Relaxed structures: R-3m LiCoO2(10-14) on Fm-3m CaTe(100)

5 cells of LiCoO2(10-14) on 4 of CaTe(100), with [3-2-1-1] along [001]; the film is strained by +1.5% and +0.8% in the plane and −0.6% along its normal. The learned potential PET-MAD placed the film on the substrate, for up to three pairs of terminations. DFT then relaxed up to 6 Å on each side of the interface, with the rest of the substrate held and the rest of the film rigid, and the same atoms of each slab alone.

The interface (24 Ca, 45 Co, 45 Li, 90 O and 24 Te atoms), relaxed in r2SCAN+rVV10:
228
Lattice="4.497 4.497 0 -8.994 8.994 0 0 0 48" pbc="T T F"
Te -4.494 4.496 6.772
Te 0.003 4.496 6.772
Te -8.991 8.993 6.772
Te -4.494 8.993 6.772
Ca -2.244 2.248 6.936
Ca -6.741 6.745 6.936
Ca -2.244 6.745 6.936
Ca -6.741 11.242 6.936
Te -2.246 2.25 10.029
Te 2.251 2.25 10.029
Ca -4.49 4.5 9.977
Ca 0.007 4.5 9.977
Te -6.743 6.747 10.029
Te -2.246 6.747 10.029
Ca -8.987 8.997 9.977
Ca -4.49 8.997 9.977
Te 0 0 13.182
Ca -2.248 2.248 13.182
Ca 2.249 2.248 13.182
Te -4.497 4.497 13.182
Te 0 4.497 13.182
Ca -6.746 6.745 13.182
Ca -2.248 6.745 13.182
Te -4.497 8.994 13.182
Ca 0 0 16.362
Te -2.248 2.248 16.362
Te 2.249 2.248 16.362
Ca -4.497 4.497 16.362
Ca 0 4.497 16.362
Te -6.746 6.745 16.362
Te -2.248 6.745 16.362
Ca -4.497 8.994 16.362
Ca -2.234 2.265 19.471
Te 0.02 4.513 19.474
Ca -2.258 6.74 19.513
Ca -6.829 11.139 19.518
Ca -2.302 11.215 19.517
Te -0.031 9.006 19.555
Te -4.581 13.387 19.57
Te -4.542 8.946 19.667
Te -2.071 2.342 22.517
Ca 0.123 4.781 22.6
Te 1.917 2.122 22.713
Te -2.293 6.68 22.714
Te -2.393 11.077 22.732
Ca 0.015 8.802 22.778
Ca -4.664 13.272 22.858
Ca -4.852 9.011 23.12
O 0.589 5.557 25.054
O -0.234 8.346 25.078
Co -1.072 6.557 25.201
O -6.288 9.182 25.213
O -4.353 12.962 25.24
Co 1.011 1.267 25.299
Li -2.792 2.962 25.257
Co -7.157 7.441 25.26
O -1.776 4.776 25.445
Li 2.524 4.809 25.439
Co -1.856 9.308 25.371
O -0.727 2.086 25.482
O 1.647 3.03 25.547
Co -0.031 3.862 25.462
Li -3.698 5.709 25.457
O -5.527 6.499 25.459
O -2.695 7.56 25.49
O -3.534 10.211 25.451
Li -5.511 11.11 25.452
Li -4.63 8.175 25.703
O 0.792 1.11 27.218
O -1.006 6.539 27.179
O -7.336 7.472 27.201
O -1.921 9.229 27.244
Co -0.874 2.075 27.346
O -0.162 3.851 27.291
Co -1.809 4.782 27.329
Li 0.848 5.721 27.323
Li -0.006 8.34 27.254
Li -6.31 9.274 27.284
Co -3.59 10.197 27.337
Co -4.494 12.888 27.261
O -2.575 3.013 27.402
Li 1.816 2.988 27.412
O 2.825 4.846 27.401
O -3.469 5.73 27.425
Li -5.425 6.526 27.4
Co -2.684 7.49 27.352
O -5.258 11.119 27.406
O -4.348 8.437 27.477
O -4.59 12.852 29.189
Li 0.924 1.18 29.315
O -1.002 2.05 29.265
Co -2.678 2.99 29.313
O -1.9 4.75 29.256
Co 2.723 4.794 29.306
Co -3.572 5.69 29.322
Li -0.889 6.592 29.318
O -2.78 7.443 29.282
Li -7.175 7.499 29.305
Co -4.46 8.397 29.338
Li -1.777 9.268 29.348
O -3.683 10.163 29.263
Co -5.364 11.093 29.308
O 1.947 3.032 29.384
Li 0.002 3.895 29.352
O 1.045 5.728 29.384
O -5.247 6.637 29.39
O 0.143 8.429 29.38
O -6.138 9.336 29.387
O -2.778 2.961 31.224
O 2.618 4.76 31.224
O -3.678 5.66 31.224
O -4.577 8.358 31.224
O -5.476 11.056 31.224
Li -0.856 2.101 31.291
Co 1.843 2.999 31.291
Li -1.755 4.799 31.291
Co 0.943 5.697 31.291
Co -5.353 6.597 31.291
Li -2.655 7.498 31.291
Co 0.044 8.395 31.291
Co -6.252 9.295 31.291
Li -3.554 10.196 31.291
Li -4.454 12.894 31.291
O 1.067 1.238 31.358
O 0.168 3.936 31.358
O -0.731 6.634 31.358
O -7.027 7.534 31.358
O -1.631 9.332 31.358
O 1.736 2.967 33.201
O 0.836 5.665 33.201
O -5.46 6.565 33.201
O -0.063 8.363 33.201
O -6.359 9.263 33.201
Co 0.96 1.206 33.268
O -0.715 2.143 33.335
Li -2.638 3.006 33.268
Co 0.06 3.904 33.268
O -1.614 4.841 33.335
Li 2.758 4.805 33.268
Li -3.538 5.704 33.268
Co -0.839 6.602 33.268
Co -7.135 7.502 33.268
O -2.513 7.539 33.335
Li -4.437 8.402 33.268
Co -1.738 9.3 33.268
O -3.413 10.237 33.335
Li -5.336 11.101 33.268
O -4.312 12.935 33.335
O 0.853 1.174 35.178
Co -0.822 2.111 35.245
Li 1.876 3.012 35.245
O -0.047 3.872 35.178
Co -1.722 4.809 35.245
Li 0.976 5.71 35.245
Li -5.32 6.609 35.245
O -0.946 6.57 35.178
O -7.242 7.47 35.178
Co -2.621 7.507 35.245
Li 0.077 8.408 35.245
Li -6.219 9.307 35.245
O -1.845 9.268 35.178
Co -3.52 10.205 35.245
Co -4.42 12.904 35.245
O -2.497 3.048 35.311
O 2.9 4.846 35.311
O -3.396 5.746 35.311
O -4.296 8.444 35.311
O -5.195 11.142 35.311
Li 0.993 1.218 37.221
O -0.929 2.079 37.154
Co -2.604 3.016 37.221
Li 0.093 3.917 37.221
O -1.829 4.777 37.154
Co 2.792 4.814 37.221
Co -3.504 5.714 37.221
Li -0.806 6.615 37.221
Li -7.102 7.514 37.221
O -2.728 7.475 37.154
Co -4.403 8.412 37.221
Li -1.705 9.313 37.221
O -3.627 10.173 37.154
Co -5.303 11.11 37.221
O -4.527 12.871 37.154
O 2.017 3.053 37.288
O 1.118 5.751 37.288
O -5.178 6.651 37.288
O 0.218 8.45 37.288
O -6.078 9.349 37.288
O -2.709 2.98 39.127
O 2.687 4.778 39.127
O -3.609 5.678 39.127
O -4.508 8.376 39.127
O -5.407 11.074 39.127
Li -0.829 2.11 39.235
Co 1.922 3.024 39.21
Li -1.728 4.808 39.235
Co 1.023 5.722 39.21
Co -5.273 6.622 39.21
Li -2.628 7.506 39.235
Co 0.123 8.421 39.21
Co -6.173 9.32 39.21
Li -3.527 10.204 39.235
Li -4.427 12.902 39.235
O 1.161 1.272 39.303
O 0.262 3.97 39.303
O -0.637 6.668 39.303
O -6.933 7.567 39.303
O -1.537 9.366 39.303
Co 1.011 1.223 41.123
O 1.811 2.987 41.122
Co 0.112 3.921 41.123
O 0.911 5.685 41.122
O -5.385 6.584 41.122
Co -0.788 6.619 41.123
Co -7.084 7.518 41.123
O 0.012 8.383 41.122
O -6.284 9.283 41.122
Co -1.687 9.317 41.123
O -0.613 2.18 41.219
Li -2.501 3.05 41.223
Li 2.895 4.848 41.223
O -1.512 4.878 41.219
Li -3.4 5.748 41.223
O -2.412 7.576 41.219
Li -4.3 8.446 41.223
O -3.311 10.274 41.219
Li -5.199 11.144 41.223
O -4.21 12.972 41.219

The strained slab of R-3m LiCoO2(10-14) alone (45 Co, 45 Li and 90 O atoms), relaxed in r2SCAN+rVV10:
180
Lattice="4.497 4.497 0 -8.994 8.994 0 0 0 30.24" pbc="T T F"
Li -2.804 2.936 7.195
O 1.608 2.905 7.175
Li 2.593 4.735 7.195
Li -3.703 5.634 7.195
O 0.709 5.604 7.175
O -5.587 6.503 7.175
Li -4.603 8.332 7.195
O -0.191 8.302 7.175
O -6.486 9.201 7.175
Li -5.502 11.031 7.195
Co 0.892 1.168 7.271
O -0.806 2.101 7.282
Co -0.007 3.866 7.271
O -1.705 4.799 7.282
Co -0.907 6.564 7.271
Co -7.203 7.464 7.271
O -2.604 7.497 7.282
Co -1.806 9.262 7.271
O -3.504 10.195 7.282
O -4.403 12.894 7.282
O 0.737 1.116 9.102
O -0.162 3.814 9.102
O -1.062 6.513 9.102
O -7.357 7.412 9.102
O -1.961 9.211 9.102
Co -0.923 2.062 9.184
Li 1.813 2.974 9.16
Co -1.822 4.76 9.184
Li 0.913 5.672 9.16
Li -5.383 6.572 9.16
Co -2.722 7.458 9.184
Li 0.014 8.371 9.16
Li -6.282 9.27 9.16
Co -3.621 10.156 9.184
Co -4.52 12.855 9.184
O -2.591 3.005 9.264
O 2.805 4.803 9.264
O -3.49 5.703 9.264
O -4.39 8.401 9.264
O -5.289 11.099 9.264
O -1.024 2.028 11.102
O -1.923 4.726 11.102
O -2.823 7.425 11.102
O -3.722 10.123 11.102
O -4.622 12.821 11.102
Li 0.894 1.169 11.185
Co -2.7 2.969 11.166
O 1.919 3.009 11.232
Li -0.005 3.867 11.185
Co 2.697 4.768 11.166
Co -3.599 5.667 11.166
O 1.02 5.707 11.232
O -5.276 6.607 11.232
Li -0.904 6.565 11.185
Li -7.2 7.465 11.185
Co -4.499 8.365 11.166
O 0.121 8.405 11.232
O -6.175 9.305 11.232
Li -1.804 9.263 11.185
Co -5.398 11.063 11.166
Li -0.883 2.076 13.141
O -2.805 2.936 13.074
Co 1.815 2.974 13.141
O 2.591 4.735 13.074
Li -1.783 4.774 13.141
O -3.705 5.634 13.074
Co 0.916 5.672 13.141
Co -5.38 6.571 13.141
Li -2.682 7.472 13.141
O -4.604 8.332 13.074
Co 0.017 8.37 13.141
Co -6.279 9.27 13.141
Li -3.581 10.17 13.141
O -5.503 11.031 13.074
Li -4.481 12.869 13.141
O 1.04 1.212 13.207
O 0.141 3.91 13.207
O -0.758 6.609 13.207
O -7.054 7.508 13.207
O -1.658 9.307 13.207
Co 0.933 1.18 15.117
O 1.708 2.942 15.05
Li -2.665 2.981 15.117
Co 0.033 3.879 15.117
Li 2.731 4.779 15.117
O 0.809 5.64 15.05
Li -3.565 5.679 15.117
O -5.487 6.539 15.05
Co -0.866 6.577 15.117
Co -7.162 7.476 15.117
O -0.09 8.338 15.05
Li -4.464 8.377 15.117
O -6.386 9.237 15.05
Co -1.766 9.275 15.117
Li -5.364 11.075 15.117
O -0.742 2.117 15.184
O -1.641 4.816 15.184
O -2.541 7.514 15.184
O -3.44 10.212 15.184
O -4.339 12.91 15.184
O 0.826 1.148 17.027
O -0.074 3.846 17.027
O -0.973 6.545 17.027
O -7.269 7.444 17.027
O -1.873 9.243 17.027
Co -0.849 2.085 17.094
Li 1.848 2.986 17.094
Co -1.749 4.784 17.094
Li 0.949 5.684 17.094
Li -5.347 6.584 17.094
Co -2.648 7.482 17.094
Li 0.05 8.383 17.094
Li -6.246 9.282 17.094
Co -3.548 10.18 17.094
Co -4.447 12.878 17.094
O -2.524 3.022 17.16
O 2.872 4.821 17.16
O -3.423 5.72 17.16
O -4.323 8.419 17.16
O -5.222 11.117 17.16
O -0.956 2.053 19.003
O -1.856 4.752 19.003
O -2.755 7.45 19.003
O -3.655 10.148 19.003
O -4.554 12.846 19.003
Li 0.966 1.193 19.07
Co -2.632 2.99 19.07
O 1.99 3.028 19.137
Li 0.066 3.891 19.07
Co 2.765 4.789 19.07
Co -3.531 5.688 19.07
O 1.09 5.726 19.137
O -5.205 6.625 19.137
Li -0.833 6.589 19.07
Li -7.129 7.489 19.07
Co -4.431 8.387 19.07
O 0.191 8.424 19.137
O -6.105 9.323 19.137
Li -1.733 9.288 19.07
Co -5.33 11.085 19.07
O -2.736 2.954 20.977
O 2.66 4.753 20.977
O -3.636 5.652 20.977
O -4.535 8.351 20.977
O -5.435 11.049 20.977
Li -0.856 2.084 21.084
Co 1.895 2.999 21.059
Li -1.756 4.782 21.084
Co 0.995 5.697 21.059
Co -5.3 6.596 21.059
Li -2.655 7.481 21.084
Co 0.096 8.395 21.059
Co -6.2 9.295 21.059
Li -3.554 10.179 21.084
Li -4.454 12.877 21.084
O 1.134 1.246 21.152
O 0.235 3.944 21.152
O -0.665 6.643 21.152
O -6.96 7.542 21.152
O -1.564 9.341 21.152
Co 0.984 1.197 22.972
O 1.783 2.961 22.971
Co 0.084 3.895 22.972
O 0.884 5.66 22.971
O -5.412 6.559 22.971
Co -0.815 6.594 22.972
Co -7.111 7.493 22.972
O -0.015 8.358 22.971
O -6.311 9.257 22.971
Co -1.714 9.292 22.972
O -0.64 2.154 23.068
Li -2.528 3.024 23.072
Li 2.868 4.823 23.072
O -1.539 4.852 23.068
Li -3.428 5.722 23.072
O -2.439 7.551 23.068
Li -4.327 8.421 23.072
O -3.338 10.249 23.068
Li -5.226 11.119 23.072
O -4.238 12.947 23.068
